Relaxed structures from a DFT study of these cases:
- an O vacancy with added H near the interface of amorphous Al2O3 on amorphous InGaZnO4
- an O vacancy near the interface of amorphous Al2O3 on amorphous InGaZnO4

They can include metastable forms and reference structures, such as a clean host or a free molecule. Learned potentials proposed many of the starting structures, and made any amorphous part.

A periodic cell (Al52Ga20In20O158Zn20), relaxed in r2SCAN:
270
Lattice="11 0 0 0 11 0 0 0 25.6374" pbc="T T T"
O 7.585 9.493 0.21
O 0.291 9.901 0.191
Ga 8.324 3.763 0.272
In 2.587 3.951 0.461
Zn 6.944 0.276 0.596
Zn 3.559 0.545 0.616
O 5.756 7.176 0.664
In 3.602 7.49 1.017
In 9.434 9.076 0.995
Ga 5.714 5.28 1.113
O 9.001 5.291 1.145
O 1.413 7.718 1.117
O 5.895 3.2 1.178
O 3.862 5.39 1.212
In 10.995 6.12 1.234
O 9.163 2.605 1.474
O 3.092 2.182 1.583
Zn 0.078 2.868 1.595
O 3.35 9.852 1.558
O 0.462 0.941 1.693
Zn 1.479 9.642 1.794
O 0.994 4.427 2.187
O 5.9 0.282 2.321
O 9.654 7.561 2.496
O 8.892 10.538 2.472
Ga 5.778 2.112 2.604
O 6.403 5.513 2.889
Zn 8.434 5.878 2.962
O 4.298 7.721 3.004
Ga 10.447 0.308 3.069
Zn 8.934 2.907 3.312
Ga 2.907 2.039 3.378
In 4.317 9.841 3.408
O 0.48 9.744 3.497
O 0.992 6.653 3.664
O 7.292 2.018 3.755
O 4.599 2.667 3.877
Ga 10.768 7.987 3.919
Ga 1.474 4.802 4.006
In 7.405 10.808 3.983
Zn 2.83 7.138 4.146
Zn 4.92 4.582 4.162
In 6.006 7.251 4.213
O 3.094 0.388 4.258
O 1.587 2.877 4.301
O 9.308 4.519 4.286
O 10.102 1.509 4.402
O 3.217 5.283 4.378
O 6.059 9.324 4.382
O 7.961 6.949 4.913
O 2.977 8.826 5.068
Zn 1.66 10.225 5.084
Ga 6.792 2.523 5.501
Zn 10.456 3.413 5.524
O 6.267 4.256 5.507
O 10.621 8.098 5.71
O 8.511 10.269 5.686
O 6.014 0.912 5.832
O 0.866 4.78 5.868
In 8.181 5.13 6.013
Zn 4.009 0.931 6.079
O 5.164 6.859 6.109
In 9.846 0.745 6.44
O 8.479 2.664 6.358
In 2.18 2.862 6.395
In 8.717 8.271 6.552
O 0.661 10.661 6.633
Zn 0.356 6.476 6.656
In 3.827 8.207 6.882
O 0.149 2.46 7.146
O 4.356 10.322 7.192
O 9.443 6.285 7.36
Zn 5.656 5.627 7.516
O 1.705 7.697 7.55
In 6.578 10.745 7.515
O 3.665 3.862 7.704
O 7.163 8.759 7.823
O 7.3 4.615 7.9
Ga 0.789 9.325 7.868
O 8.537 0.573 8.125
O 3.902 5.207 8.331
In 7.939 2.659 8.502
O 6.029 1.811 8.576
O 10.114 9.079 8.666
Ga 4.34 2.506 8.799
O 4.197 8.325 8.977
Ga 3.936 10.22 9.048
Zn 8.523 5.613 9.051
In 0.213 3.032 9.194
O 1.979 9.734 9.277
O 3.442 1.016 9.392
O 6.004 6.226 9.457
Zn 2.26 7.621 9.522
O 9.328 3.798 9.597
In 6.338 8.235 9.707
O 5.809 10.335 9.684
O 0.031 1.091 9.844
In 9.381 10.916 9.953
O 1.817 3.883 10.053
Ga 10.025 7.933 10.178
Zn 1.747 0.359 10.283
Ga 4.622 5.346 10.297
O 8.37 7.105 10.285
O 4.549 3.454 10.422
O 0.504 6.913 10.352
Zn 6.145 1.077 10.551
O 8.042 1.461 10.586
O 3.162 6.484 10.806
Ga 2.941 2.983 11.322
O 9.788 9.402 11.339
In 1.288 5.398 11.611
O 2.196 1.405 11.82
In 9.075 2.794 11.786
Zn 7.458 6.276 11.943
O 3.319 9.403 11.873
Ga 4.204 7.55 12.005
O 5.845 8.551 11.99
O 10.891 3.722 12.085
O 5.39 5.963 12.051
O 5.217 1.231 12.222
O 8.092 4.544 12.406
Zn 4.894 10.363 12.498
O 2.844 4.269 12.588
O 10.101 1.142 12.854
Ga 0.924 1.284 13.121
Ga 9.762 8.928 13.125
O 8.261 7.757 13.215
O 0.514 8.251 13.428
Ga 2.232 9.117 13.356
Zn 4.367 4.954 13.46
O 3.226 7.361 13.529
Ga 5.917 2.05 13.68
O 0.584 5.586 13.651
O 7.775 2.206 13.774
Ga 6.664 8.462 13.773
Al 10.958 3.986 13.851
O 5.857 3.847 14.026
O 1.464 10.75 13.96
Al 7.724 4.093 14.073
O 6.22 10.221 14.082
O 0.983 2.647 14.331
O 9.469 9.925 14.618
Al 0.628 6.96 14.663
In 9.279 1.052 14.828
O 9.454 3.875 14.821
O 7.441 5.601 15.048
O 3.106 9.257 15.11
O 5.721 7.638 15.233
Al 3.635 7.531 15.338
O 5.3 1.472 15.371
O 4.124 5.723 15.368
O 10.192 7.231 15.624
Al 1.939 10.451 15.687
Al 6.16 10.954 15.686
O 3.058 3.425 15.843
O 1.962 6.782 15.754
Al 5.817 5.718 15.859
Al 1.382 2.557 16.097
Al 2.47 5.074 16.12
Al 8.626 6.497 16.061
Al 9.824 8.972 16.09
O 7.806 0.304 16.235
O 2.23 1.031 16.299
O 10.521 1.892 16.422
Al 4.583 2.78 16.415
O 0.688 4.285 16.383
O 8.177 8.251 16.373
O 0.46 9.668 16.388
Al 9.839 3.598 16.665
O 5.735 4.116 16.787
O 5.516 9.775 16.809
Al 6.503 8.244 16.941
O 8.062 2.799 17.204
O 8.902 5.143 17.194
O 3.952 7.694 17.295
O 6.631 6.417 17.378
Al 7.277 4.302 17.628
O 2.712 10.186 17.686
Al 7.892 1.158 17.781
O 4.287 1.942 17.926
O 2.591 5.238 17.884
Al 4.176 9.337 17.855
Al 2.623 1.071 18.148
O 1.522 2.555 18.103
Al 0.971 9.588 18.098
Al 2.744 6.901 18.351
O 10.266 3.494 18.518
Al 1.118 4.336 18.491
O 10.166 9.087 18.544
O 6.477 0.546 18.647
O 1.373 7.959 18.574
Al 10.878 1.805 18.704
O 6.745 8.52 18.72
O 9.318 0.815 18.755
O 0.086 5.761 18.83
O 0.846 0.201 18.853
Al 7.197 6.801 19.145
Al 9.447 5.044 19.212
O 7.459 4.734 19.331
O 8.928 6.835 19.346
Al 10.682 7.433 19.265
Al 5.107 1.519 19.471
O 4.55 9.357 19.631
Al 9.474 10.299 19.65
Al 6.379 9.984 19.792
O 3.334 0.885 19.886
O 3.464 6.771 19.959
O 1.835 4.281 20.292
O 5.95 6.396 20.348
O 5.985 2.806 20.443
O 0.425 1.907 20.486
O 7.99 10.188 20.511
Al 0.963 0.191 20.73
Al 4.851 7.772 20.744
Al 6.15 4.629 20.776
O 2.06 9.752 20.837
O 5.568 0.358 20.879
O 9.78 4.705 20.936
Al 3.749 10.464 20.946
Al 2.94 5.471 21.022
O 0.113 7.459 20.988
O 10.436 10.351 21.083
Al 1.306 3.035 21.434
O 6.205 8.784 21.462
O 4.37 4.573 21.608
Al 6.604 1.663 21.801
Al 0.077 5.771 21.801
Al 1.67 8.163 21.757
O 3.626 8.277 22.002
O 1.848 6.288 22.149
Al 7.599 9.614 22.134
O 8.271 2.345 22.226
O 7.185 4.859 22.294
Al 8.869 4.203 22.373
O 1.001 0.437 22.54
O 2.694 2.456 22.458
O 0.478 4.003 22.627
O 3.872 10.937 22.748
Al 4.146 3.365 22.889
Al 10.61 10.218 22.868
O 6.999 0.103 23.001
O 9.062 9.066 22.993
O 5.62 2.405 23.105
O 9.796 5.928 23.078
Al 2.472 0.864 23.279
O 0.762 8.827 23.258
O 5.035 6.444 23.595
Al 4.16 7.915 23.617
Al 6.584 5.757 23.71
Al 5.357 10.827 23.719
Al 8.715 1.721 23.841
Al 9.294 7.447 23.754
O 9.997 0.523 24.171
O 9.327 3.545 24.177
O 7.595 7.157 24.191
Al 0.112 3.953 24.313
O 5.372 9.124 24.25
O 4.068 3.463 24.658
O 2.838 8.047 24.741
O 2.157 0.526 24.933
Al 5.73 2.66 25.003
Al 1.049 8.364 24.991
O 7.51 1.956 25.14
O 6.709 4.596 25.09
O 5.211 0.816 25.201
O 0.988 5.159 25.226
O 10.282 7.634 25.221
Al 6.577 8.22 25.197
O 0.612 2.572 25.29
Al 0.454 0.737 25.455
